Relaxed surfaces of Ta2AlC (P63/mmc)

Miller indices refer to the conventional cell with roughly a = 3.1 Å, c = 13.9 Å. A slab's termination, or an adsorbate's site, needn't be the most stable one. Unless it was free, the lattice is the bulk crystal's, which may come from another functional.

A (0001) slab with OH added as an adsorbate (Al8C8HOTa16), relaxed in RPBE with the first 16 atoms held:
34
Lattice="6.2144 0 0 -3.1072 5.3819 0 0 0 26.6907" pbc="T T F"
Al 1.554 0.897 6.198
Al 4.661 0.897 6.198
Al 0 3.588 6.198
Al 3.107 3.588 6.198
Ta 0 1.794 8.457
Ta 3.107 1.794 8.457
Ta -1.554 4.485 8.457
Ta 1.554 4.485 8.457
C 0 0 9.71
C 3.107 0 9.71
C -1.554 2.691 9.71
C 1.554 2.691 9.71
Ta 1.554 0.897 10.971
Ta 4.661 0.897 10.971
Ta 0 3.588 10.971
Ta 3.107 3.588 10.971
Al 0.004 1.793 13.225
Al 3.105 1.793 13.225
Al -1.553 4.49 13.225
Al 1.555 4.486 13.219
Ta 1.556 0.899 15.517
Ta 4.663 0.896 15.499
Ta 0.005 3.592 15.499
Ta 3.106 3.592 15.499
C -1.552 2.693 16.675
C 0.008 0.006 16.772
C 3.103 0.006 16.772
C 1.556 2.687 16.772
Ta 1.556 4.487 17.919
Ta -0.045 1.823 17.96
Ta 3.156 1.823 17.96
Ta -1.552 4.434 17.96
O 1.557 0.899 19.296
H 1.557 0.9 20.263

A (0001) slab with OH added as an adsorbate (Al8C8HOTa16), relaxed in RPBE with the first 16 atoms held:
34
Lattice="6.2144 0 0 -3.1072 5.3819 0 0 0 26.6907" pbc="T T F"
Al 1.554 0.897 6.198
Al 4.661 0.897 6.198
Al 0 3.588 6.198
Al 3.107 3.588 6.198
Ta 0 1.794 8.457
Ta 3.107 1.794 8.457
Ta -1.554 4.485 8.457
Ta 1.554 4.485 8.457
C 0 0 9.71
C 3.107 0 9.71
C -1.554 2.691 9.71
C 1.554 2.691 9.71
Ta 1.554 0.897 10.971
Ta 4.661 0.897 10.971
Ta 0 3.588 10.971
Ta 3.107 3.588 10.971
Al 0.001 1.793 13.227
Al 3.108 1.795 13.227
Al -1.554 4.487 13.227
Al 1.557 4.487 13.227
Ta 1.559 0.901 15.487
Ta 4.66 0.901 15.487
Ta 0.002 3.59 15.479
Ta 3.11 3.587 15.487
C 0.002 0.002 16.747
C 3.11 0.003 16.757
C -1.552 2.693 16.757
C 1.557 2.693 16.757
Ta 0.003 1.798 17.989
Ta 3.11 1.796 17.951
Ta -1.55 4.486 17.989
Ta 1.555 4.486 17.989
O 0.003 0.002 19.389
H 0.003 0.002 20.357

A (0001) slab with OH added as an adsorbate (Al8C8HOTa16), relaxed in RPBE with the first 16 atoms held:
34
Lattice="6.2144 0 0 -3.1072 5.3819 0 0 0 26.6907" pbc="T T F"
Al 1.554 0.897 6.198
Al 4.661 0.897 6.198
Al 0 3.588 6.198
Al 3.107 3.588 6.198
Ta 0 1.794 8.457
Ta 3.107 1.794 8.457
Ta -1.554 4.485 8.457
Ta 1.554 4.485 8.457
C 0 0 9.71
C 3.107 0 9.71
C -1.554 2.691 9.71
C 1.554 2.691 9.71
Ta 1.554 0.897 10.971
Ta 4.661 0.897 10.971
Ta 0 3.588 10.971
Ta 3.107 3.588 10.971
Al -0.001 1.797 13.217
Al 3.106 1.788 13.223
Al -1.549 4.486 13.225
Al 1.547 4.487 13.226
Ta 1.536 0.909 15.491
Ta 4.675 0.91 15.492
Ta -0.002 3.562 15.504
Ta 3.105 3.587 15.465
C 3.105 0.005 16.706
C -0.001 0.011 16.758
C -1.552 2.691 16.778
C 1.548 2.69 16.776
Ta 3.105 1.782 17.914
Ta -1.547 4.509 17.907
Ta 1.543 4.509 17.906
Ta -0.001 1.808 18.23
O -0.015 1.929 20.144
H 0.055 2.688 20.742
